Relaxed structures from a DFT study of In on Ga's site at the threading screw (c-type) dislocation in GaN (P63mc)

They can include metastable forms and reference structures, such as a clean host or a free molecule. Learned potentials proposed many of the starting structures, and made any amorphous part.

The defect in the dipole's cell (Ga335InN336), relaxed in r2SCAN:
672
Lattice="17.5781 -19.2567 2.5678 20.6375 19.2567 -2.5087 0 0 10.3674" pbc="T T T"
N 15.381 13.299 -1.39
N 16.967 10.534 -1.339
N 23.314 10.564 -1.304
N 24.897 13.33 -1.292
N 20.141 10.551 -1.244
N 18.55 13.31 -1.19
N 21.724 13.324 -1.162
N 23.296 16.093 -0.992
Ga 13.749 8.698 -0.917
Ga 26.518 8.734 -0.886
N 20.12 16.083 -0.949
Ga 15.347 11.451 -0.8
Ga 15.343 5.949 -0.659
Ga 24.917 5.991 -0.676
Ga 16.94 8.702 -0.684
Ga 23.327 8.729 -0.667
Ga 24.925 11.478 -0.732
Ga 20.134 8.717 -0.598
Ga 18.537 11.457 -0.619
Ga 21.732 11.47 -0.598
Ga 16.938 14.204 -0.575
Ga 18.539 5.963 -0.509
Ga 21.729 5.979 -0.512
Ga 20.13 14.211 -0.461
Ga 23.323 14.222 -0.51
N 4.251 3.241 -0.252
Ga 16.95 3.213 -0.327
Ga 20.139 3.226 -0.277
Ga 23.319 3.246 -0.344
Ga 18.521 16.955 -0.242
Ga 21.708 16.964 -0.226
Ga 12.197 0.462 0.02
Ga 15.382 0.467 -0.008
Ga 18.563 0.471 0.005
Ga 21.731 0.484 0.014
Ga 24.867 0.518 -0.01
N 32.812 3.213 0.026
N 7.496 3.231 0.057
N 9.264 0.388 0.233
Ga 2.635 2.289 0.23
Ga 23.38 -2.264 0.382
Ga 5.83 2.287 0.352
Ga 34.462 2.263 0.386
N 28.251 -3.173 0.487
Ga 13.825 -2.283 0.481
N 9.053 5.95 0.501
N 31.231 5.967 0.481
Ga 26.563 -2.241 0.616
Ga 31.249 2.223 0.658
N 29.585 3.212 0.656
N 10.62 8.703 0.695
N 29.657 8.731 0.738
Ga 24.98 -5.017 0.783
N 8.949 -3.145 0.775
N 10.739 3.214 0.807
N 7.431 -5.924 0.919
Ga 12.244 -5.022 0.908
Ga 10.635 -2.243 0.937
Ga 9.051 2.385 0.871
Ga 7.394 5.032 0.871
Ga 32.872 5.019 0.857
N 28.063 5.967 0.935
N 12.221 5.944 0.971
N 13.792 8.695 1.038
Ga 10.651 -7.768 1.142
Ga 26.568 -7.784 1.079
Ga 8.986 7.778 1.149
N 26.485 8.733 1.069
Ga 28.151 -5.003 1.186
N 31.379 -3.167 1.156
N 15.392 11.437 1.153
N 24.9 11.497 1.223
N 5.816 -3.164 1.314
N 26.488 3.178 1.337
Ga 29.713 5.022 1.318
N 15.37 5.919 1.298
N 24.9 5.958 1.278
N 16.964 8.685 1.27
N 23.313 8.722 1.287
N 18.556 11.458 1.333
Ga 29.74 -7.791 1.446
Ga 9.064 -4.983 1.362
N 13.799 3.137 1.437
Ga 10.582 5.023 1.39
N 18.55 5.932 1.446
N 21.727 5.948 1.442
N 20.138 8.704 1.355
N 21.727 11.479 1.356
N 16.983 14.213 1.378
N 23.312 14.252 1.444
Ga 7.478 -7.768 1.498
N 34.526 -3.175 1.515
Ga 12.163 7.785 1.536
Ga 28.114 7.805 1.547
N 20.142 14.234 1.492
Ga 29.734 -2.2 1.554
N 16.969 3.165 1.63
N 23.327 3.185 1.613
Ga 13.756 10.534 1.646
Ga 31.328 -5.037 1.687
N 7.164 -0.371 1.662
N 28.232 0.362 1.743
N 20.149 3.179 1.678
Ga 26.524 10.567 1.716
N 18.555 16.992 1.711
N 21.719 17.002 1.728
Ga 5.878 -5.03 1.784
N 4.168 -0.39 1.804
Ga 28.12 2.303 1.841
Ga 26.526 5.059 1.815
Ga 15.346 7.781 1.839
Ga 24.929 7.812 1.848
Ga 15.372 13.252 1.84
Ga 7.399 -2.252 1.888
N 1.029 -0.409 1.852
N 32.887 -0.38 1.893
N 36.077 -0.413 1.917
N 15.411 0.395 1.947
Ga 13.75 5.027 1.867
Ga 16.952 10.524 1.891
Ga 23.335 10.56 1.926
Ga 24.931 13.318 1.935
N 12.25 0.29 1.975
N 18.584 0.418 1.96
N 21.768 0.426 1.97
N 24.965 0.416 1.952
Ga 18.544 7.789 1.996
Ga 21.738 7.804 2
Ga 20.142 10.543 1.987
Ga 18.549 13.279 2.039
N 29.507 -0.285 2.087
Ga 12.229 2.219 2.053
Ga 16.947 5.041 2.097
Ga 23.334 5.061 2.083
Ga 21.737 13.301 2.067
N 18.613 -16.022 2.25
Ga 4.252 -2.279 2.187
Ga 32.91 -2.303 2.152
N 2.622 2.352 2.186
Ga 20.142 5.051 2.162
Ga 23.327 16.057 2.235
N 15.4 -16.029 2.305
N 17.015 -2.337 2.277
N 20.207 -2.326 2.26
N 23.41 -2.323 2.341
Ga 8.806 0.344 2.307
Ga 15.378 2.287 2.317
Ga 24.934 2.315 2.281
N 34.447 2.349 2.344
N 5.806 2.381 2.301
Ga 20.135 16.039 2.279
N 13.836 -2.362 2.432
Ga 18.56 2.3 2.396
Ga 21.746 2.309 2.395
N 17.003 -13.289 2.504
N 20.214 -13.284 2.51
N 18.613 -5.071 2.484
N 21.812 -5.064 2.533
N 18.61 -10.549 2.606
N 17.012 -7.812 2.63
N 20.213 -7.807 2.616
N 15.419 -5.081 2.584
N 26.644 -2.345 2.592
Ga 2.606 0.463 2.588
Ga 5.72 0.475 2.583
N 13.794 -13.289 2.662
N 23.426 -13.289 2.69
N 15.405 -10.551 2.686
N 21.816 -10.546 2.683
N 25.009 -5.052 2.739
Ga 17.002 -0.454 2.699
Ga 20.177 -0.446 2.702
Ga 23.363 -0.433 2.728
Ga 26.562 -0.432 2.746
Ga 34.497 0.447 2.681
Ga 31.36 0.527 2.714
Ga 37.663 0.453 2.664
N 31.229 2.408 2.66
Ga 17.019 -16.974 2.801
N 13.813 -7.816 2.796
N 23.414 -7.801 2.754
Ga 13.844 -0.46 2.752
N 8.965 2.27 2.827
N 7.423 5.06 2.825
N 32.847 5.079 2.813
N 25.017 -10.551 2.915
N 12.201 -10.538 2.913
N 12.233 -5.091 2.86
N 10.68 -2.422 2.897
N 26.602 -7.8 3.035
Ga 18.614 -3.202 2.977
Ga 21.801 -3.19 3.013
Ga 4.204 3.213 2.974
Ga 15.42 -14.228 3.128
Ga 18.609 -14.221 3.059
Ga 21.795 -14.22 3.146
N 10.61 -7.771 3.099
N 28.202 -5.067 3.144
Ga 15.443 -3.211 3.066
Ga 10.717 -0.535 3.106
N 9.032 7.766 3.107
Ga 17.018 -11.471 3.238
Ga 20.203 -11.465 3.239
Ga 17.028 -5.961 3.203
Ga 20.208 -5.952 3.181
Ga 24.999 -3.168 3.188
Ga 32.873 3.197 3.223
Ga 15.432 -8.719 3.343
Ga 18.615 -8.713 3.256
Ga 21.798 -8.707 3.322
Ga 23.39 -5.943 3.31
N 9.012 -4.991 3.323
Ga 7.378 3.18 3.269
N 29.632 5.033 3.28
Ga 13.829 -11.469 3.391
Ga 23.385 -11.468 3.401
N 29.786 -7.802 3.402
Ga 13.854 -5.974 3.384
Ga 12.303 -3.241 3.363
N 10.627 4.971 3.352
Ga 24.975 -8.712 3.537
N 7.434 -7.754 3.455
N 29.929 -2.482 3.496
N 12.204 7.751 3.494
N 28.068 7.797 3.504
Ga 12.24 -8.705 3.572
Ga 26.557 -5.954 3.605
N 31.417 -5.093 3.635
N 13.79 10.525 3.602
Ga 10.651 -11.467 3.685
Ga 10.656 -5.934 3.726
N 5.847 -4.98 3.742
Ga 28.189 -3.24 3.708
Ga 8.979 5.925 3.725
Ga 31.289 5.944 3.707
N 26.489 10.565 3.671
N 7.431 -2.171 3.846
N 27.943 2.261 3.794
N 13.795 4.985 3.825
N 26.458 5.047 3.77
N 15.376 7.762 3.794
N 24.895 7.805 3.802
N 16.967 10.531 3.845
N 15.381 13.295 3.793
Ga 9.065 -8.694 3.902
Ga 28.15 -8.715 3.868
Ga 29.621 3.205 3.875
N 18.553 7.778 3.949
Ga 10.572 8.698 3.922
N 20.143 10.547 3.94
N 23.315 10.562 3.88
N 24.899 13.328 3.891
Ga 29.749 -5.972 4.034
Ga 9.081 -3.165 3.979
N 12.241 2.176 3.998
Ga 10.565 3.137 3.999
N 23.302 5.04 4.036
N 21.726 7.794 3.953
Ga 29.702 8.72 3.965
N 18.557 13.299 3.993
N 21.727 13.321 4.022
Ga 7.48 -5.93 4.146
N 33 -2.294 4.094
N 4.259 -2.232 4.142
N 16.965 5.011 4.051
N 20.137 5.027 4.115
Ga 29.726 -0.706 4.17
N 24.865 2.284 4.232
Ga 12.153 5.931 4.198
Ga 28.104 5.974 4.16
N 20.128 16.077 4.234
N 23.299 16.091 4.192
N 15.381 2.246 4.27
N 21.721 2.276 4.348
Ga 13.749 8.696 4.266
Ga 26.521 8.73 4.296
Ga 31.392 -3.311 4.403
N 18.555 2.265 4.35
Ga 15.346 11.447 4.383
Ga 5.899 -3.176 4.539
N 2.652 0.503 4.54
N 5.853 0.537 4.515
Ga 15.342 5.948 4.525
Ga 24.917 5.99 4.507
Ga 16.94 8.7 4.5
Ga 23.328 8.728 4.517
Ga 24.927 11.476 4.451
N 34.524 0.494 4.624
N 37.686 0.494 4.617
Ga 26.494 3.261 4.568
Ga 20.136 8.714 4.586
Ga 18.54 11.45 4.565
Ga 21.733 11.468 4.586
Ga 16.946 14.185 4.612
Ga 34.538 -3.247 4.743
N 13.775 -0.509 4.708
N 16.974 -0.492 4.653
N 20.151 -0.483 4.655
N 23.302 -0.48 4.679
N 26.381 -0.487 4.698
N 31.323 0.375 4.68
Ga 13.741 3.199 4.66
Ga 18.538 5.963 4.675
Ga 21.729 5.978 4.672
Ga 20.133 14.207 4.722
Ga 23.325 14.221 4.673
N 17.008 -16.915 4.758
Ga 23.316 3.245 4.839
N 18.598 -3.227 4.932
Ga 7.509 -0.403 4.9
Ga 27.98 0.517 4.912
N 4.252 3.242 4.932
Ga 16.949 3.213 4.857
Ga 20.138 3.225 4.906
Ga 18.529 16.948 4.938
N 18.606 -14.174 5.014
N 15.392 -3.233 5.022
N 21.801 -3.224 4.97
Ga 32.941 -0.531 5.04
Ga 4.263 -0.449 5.038
Ga 21.712 16.963 4.957
N 15.407 -14.18 5.084
N 21.803 -14.166 5.099
N 20.212 -5.964 5.136
N 25.01 -3.219 5.148
Ga 1.066 -0.461 5.08
Ga 36.102 -0.474 5.144
N 10.466 -0.406 5.086
N 17.007 -11.442 5.192
N 20.21 -11.437 5.192
N 18.611 -8.703 5.209
N 17.006 -5.967 5.157
Ga 12.197 0.462 5.203
Ga 15.382 0.467 5.175
Ga 18.562 0.47 5.188
Ga 21.728 0.483 5.197
Ga 24.865 0.514 5.171
N 7.497 3.231 5.241
N 32.828 3.237 5.192
N 13.805 -11.442 5.346
N 15.406 -8.704 5.297
N 21.816 -8.704 5.276
N 13.797 -5.963 5.34
N 23.418 -5.964 5.266
N 12.167 -3.206 5.327
N 23.412 -11.449 5.355
N 9.265 0.389 5.417
Ga 2.636 2.289 5.414
Ga 15.419 -16.059 5.535
Ga 18.604 -16.049 5.478
N 12.2 -8.702 5.528
N 25.015 -8.719 5.494
Ga 17.006 -2.284 5.506
Ga 20.192 -2.279 5.488
Ga 5.83 2.287 5.535
N 10.608 -11.464 5.643
N 26.615 -5.965 5.564
Ga 23.377 -2.264 5.565
Ga 34.465 2.257 5.57
Ga 17.014 -13.302 5.733
Ga 20.196 -13.295 5.739
N 10.592 -5.935 5.686
Ga 18.611 -5.035 5.714
N 28.227 -3.194 5.664
Ga 13.825 -2.283 5.665
N 9.053 5.951 5.685
N 31.228 5.964 5.668
Ga 18.609 -10.544 5.836
N 28.198 -8.73 5.826
Ga 20.205 -7.787 5.846
Ga 15.426 -5.038 5.814
Ga 21.797 -5.029 5.762
Ga 26.553 -2.241 5.799
N 29.547 3.223 5.826
Ga 13.833 -13.301 5.883
Ga 23.378 -13.302 5.916
Ga 15.426 -10.546 5.915
Ga 21.794 -10.542 5.912
N 9.021 -8.699 5.859
Ga 17.02 -7.791 5.86
Ga 31.258 2.373 5.866
N 10.62 8.704 5.879
N 29.655 8.732 5.921
Ga 13.833 -7.791 6.026
Ga 23.39 -7.786 5.983
N 29.789 -5.959 5.991
Ga 24.977 -5.019 5.966
N 8.949 -3.146 5.959
N 10.739 3.214 5.99
Ga 32.883 5.041 6.049
Ga 24.979 -10.555 6.143
Ga 12.239 -10.545 6.14
N 7.432 -5.925 6.102
Ga 12.244 -5.023 6.091
Ga 10.635 -2.243 6.121
Ga 9.051 2.385 6.055
Ga 7.395 5.032 6.055
N 28.054 5.973 6.115
N 12.221 5.945 6.155
N 13.792 8.697 6.222
Ga 10.651 -7.77 6.326
Ga 26.565 -7.788 6.263
N 31.367 -3.171 6.336
Ga 8.986 7.779 6.332
N 26.482 8.735 6.252
N 15.391 11.439 6.337
Ga 28.142 -5.015 6.37
N 24.899 11.498 6.406
Ga 9.064 -4.984 6.546
N 5.817 -3.164 6.498
N 26.476 3.182 6.526
Ga 29.699 5.035 6.509
N 15.37 5.92 6.482
N 24.896 5.96 6.462
N 16.963 8.686 6.454
N 20.137 8.706 6.539
N 23.311 8.723 6.47
N 18.554 11.462 6.518
N 21.726 11.48 6.539
Ga 29.739 -7.794 6.629
N 13.798 3.137 6.621
Ga 10.582 5.024 6.574
N 18.549 5.933 6.629
N 21.725 5.95 6.626
N 16.978 14.221 6.567
N 23.31 14.253 6.628
Ga 7.479 -7.77 6.682
N 34.547 -3.208 6.698
Ga 29.688 -2.237 6.718
Ga 12.163 7.786 6.72
Ga 28.111 7.809 6.731
N 20.14 14.235 6.676
N 7.166 -0.372 6.845
N 16.968 3.166 6.814
N 23.32 3.188 6.796
Ga 13.756 10.535 6.83
Ga 31.325 -5.042 6.868
N 28.136 0.353 6.898
N 20.146 3.181 6.862
Ga 26.522 10.569 6.9
N 18.552 16.992 6.893
N 21.717 17.002 6.912
Ga 5.879 -5.031 6.967
N 33.042 -0.474 6.979
N 1.04 -0.411 7.035
N 4.172 -0.391 6.988
Ga 28.096 2.294 7.033
Ga 26.521 5.063 7.001
Ga 15.346 7.782 7.022
Ga 24.928 7.814 7.032
Ga 15.37 13.254 7.025
Ga 7.399 -2.253 7.071
N 36.109 -0.419 7.101
N 15.41 0.395 7.131
N 18.581 0.419 7.144
N 24.942 0.419 7.134
Ga 13.75 5.027 7.051
Ga 16.951 10.525 7.075
Ga 23.334 10.561 7.11
Ga 24.93 13.319 7.119
N 12.25 0.29 7.159
N 21.759 0.427 7.154
Ga 12.228 2.219 7.237
Ga 18.543 7.79 7.18
Ga 21.736 7.806 7.184
Ga 20.141 10.546 7.171
Ga 18.545 13.284 7.224
Ga 32.932 -2.346 7.327
N 29.341 -0.364 7.27
Ga 16.947 5.041 7.28
Ga 20.141 5.052 7.346
Ga 23.331 5.063 7.267
Ga 21.736 13.302 7.251
N 18.614 -16.021 7.434
Ga 4.254 -2.28 7.37
N 20.205 -2.326 7.444
N 2.623 2.352 7.37
Ga 23.325 16.057 7.419
N 15.4 -16.027 7.493
N 17.015 -2.337 7.461
N 23.407 -2.323 7.525
Ga 8.807 0.344 7.491
Ga 15.378 2.288 7.5
Ga 24.922 2.317 7.464
N 34.44 2.333 7.533
N 5.808 2.381 7.485
Ga 20.131 16.04 7.462
N 13.836 -2.361 7.616
Ga 18.558 2.3 7.58
Ga 21.742 2.31 7.579
N 17.004 -13.288 7.687
N 20.214 -13.283 7.693
N 18.613 -5.071 7.668
N 21.811 -5.064 7.717
In 31.332 0.466 7.749
N 13.797 -13.283 7.841
N 18.61 -10.548 7.79
N 17.012 -7.812 7.814
N 20.214 -7.807 7.8
N 15.419 -5.081 7.767
N 26.638 -2.337 7.779
Ga 2.612 0.462 7.772
Ga 5.722 0.475 7.767
Ga 37.679 0.451 7.849
N 23.427 -13.288 7.874
N 15.406 -10.549 7.869
N 21.817 -10.545 7.867
N 23.415 -7.801 7.938
N 25.01 -5.051 7.922
Ga 13.844 -0.46 7.935
Ga 17.001 -0.454 7.883
Ga 20.173 -0.446 7.885
Ga 23.351 -0.432 7.911
Ga 26.53 -0.426 7.933
Ga 34.53 0.424 7.869
N 31.208 2.56 7.855
Ga 17.02 -16.974 7.984
N 13.813 -7.816 7.979
N 12.232 -5.091 8.044
N 8.966 2.27 8.011
N 7.424 5.061 8.009
N 32.863 5.1 8.002
N 12.2 -10.538 8.096
N 25.018 -10.55 8.099
N 10.68 -2.422 8.081
Ga 18.61 -14.22 8.243
N 26.604 -7.796 8.22
Ga 15.443 -3.211 8.25
Ga 18.614 -3.202 8.161
Ga 21.799 -3.191 8.197
Ga 4.205 3.214 8.158
Ga 15.421 -14.226 8.311
Ga 21.796 -14.219 8.329
N 10.61 -7.771 8.283
N 28.205 -5.057 8.33
Ga 10.718 -0.535 8.29
N 9.033 7.767 8.29
Ga 17.018 -11.47 8.422
Ga 20.204 -11.465 8.423
Ga 18.615 -8.712 8.44
Ga 17.028 -5.961 8.387
Ga 20.208 -5.952 8.365
Ga 24.998 -3.169 8.371
Ga 32.888 3.223 8.438
Ga 15.432 -8.718 8.526
Ga 21.798 -8.707 8.506
Ga 23.391 -5.943 8.494
N 9.011 -4.991 8.507
Ga 12.302 -3.241 8.547
Ga 7.379 3.18 8.453
N 10.627 4.971 8.535
N 29.622 5.063 8.466
Ga 13.832 -11.464 8.574
Ga 23.386 -11.467 8.585
N 7.434 -7.753 8.639
N 29.786 -7.799 8.586
Ga 13.853 -5.974 8.567
Ga 24.976 -8.71 8.721
N 29.949 -2.466 8.676
N 12.204 7.752 8.678
N 28.064 7.807 8.687
Ga 12.239 -8.704 8.755
Ga 26.559 -5.949 8.79
N 31.418 -5.088 8.818
N 13.791 10.528 8.786
Ga 10.65 -11.464 8.869
Ga 10.656 -5.933 8.91
N 5.846 -4.98 8.925
Ga 28.199 -3.227 8.897
Ga 8.98 5.926 8.909
Ga 31.291 5.954 8.89
N 26.487 10.569 8.855
N 7.431 -2.171 9.03
N 27.965 2.266 8.984
N 13.795 4.985 9.009
N 26.459 5.049 8.956
N 15.377 7.763 8.978
N 24.894 7.806 8.986
Ga 9.064 -8.693 9.086
Ga 28.151 -8.714 9.052
Ga 29.633 3.24 9.073
N 18.553 7.779 9.133
N 21.725 7.795 9.137
Ga 10.573 8.699 9.106
Ga 29.702 8.724 9.149
Ga 29.751 -5.969 9.218
Ga 9.081 -3.165 9.163
N 12.242 2.176 9.182
Ga 10.565 3.138 9.183
N 16.965 5.012 9.235
N 23.302 5.041 9.22
Ga 7.479 -5.929 9.33
N 32.987 -2.264 9.285
N 4.257 -2.232 9.326
N 20.137 5.028 9.299
Ga 28.1 5.986 9.348
Ga 29.71 -0.724 9.414
N 24.869 2.286 9.415
Ga 12.153 5.931 9.382
N 15.381 2.247 9.454
N 18.556 2.265 9.534
N 21.723 2.276 9.532
Ga 31.399 -3.307 9.589
Ga 5.898 -3.176 9.723
N 2.649 0.502 9.724
N 5.851 0.536 9.699
Ga 26.499 3.261 9.748
N 16.974 -0.491 9.837
N 20.153 -0.483 9.839
N 34.499 0.479 9.826
N 37.679 0.492 9.803
Ga 13.742 3.2 9.844
N 17.01 -16.917 9.942
Ga 34.526 -3.229 9.926
N 13.775 -0.509 9.891
N 23.306 -0.479 9.864
N 26.394 -0.472 9.892
N 31.284 0.418 9.934
N 18.599 -3.227 10.116
Ga 7.508 -0.403 10.084
Ga 27.988 0.532 10.119
N 18.608 -14.173 10.197
N 15.393 -3.232 10.206
N 21.804 -3.223 10.154
Ga 4.261 -0.449 10.222
N 15.408 -14.181 10.267
N 21.804 -14.165 10.283
N 17.007 -5.966 10.341
N 20.213 -5.964 10.319
N 25.016 -3.216 10.332
Ga 1.062 -0.462 10.265
Ga 32.894 -0.494 10.285
Ga 36.094 -0.478 10.329
N 10.465 -0.406 10.27
N 17.008 -11.442 10.375
N 20.211 -11.437 10.376
N 18.612 -8.703 10.393
N 13.81 -11.434 10.529
N 23.413 -11.448 10.539
N 15.407 -8.701 10.48
N 21.817 -8.703 10.46
N 13.797 -5.962 10.523
N 23.421 -5.962 10.45
N 12.167 -3.206 10.511
Ga 15.419 -16.062 10.714
Ga 18.605 -16.049 10.662
N 12.201 -8.699 10.712
N 25.017 -8.717 10.677
N 26.621 -5.957 10.748
Ga 17.006 -2.284 10.69
Ga 20.193 -2.279 10.672
N 10.609 -11.455 10.825
Ga 17.016 -13.302 10.916
Ga 20.197 -13.295 10.922
N 10.592 -5.933 10.869
Ga 18.612 -5.034 10.898
Ga 21.798 -5.029 10.946
Ga 18.61 -10.544 11.02
N 9.021 -8.696 11.042
N 28.199 -8.727 11.01
Ga 17.021 -7.789 11.044
Ga 20.206 -7.787 11.03
Ga 15.427 -5.038 10.998
Ga 13.844 -13.289 11.073
Ga 23.379 -13.301 11.1
Ga 15.429 -10.542 11.1
Ga 21.795 -10.542 11.096
Ga 13.835 -7.789 11.21
Ga 23.392 -7.785 11.167
N 29.794 -5.955 11.175
Ga 24.98 -10.553 11.327
Ga 12.241 -10.541 11.324
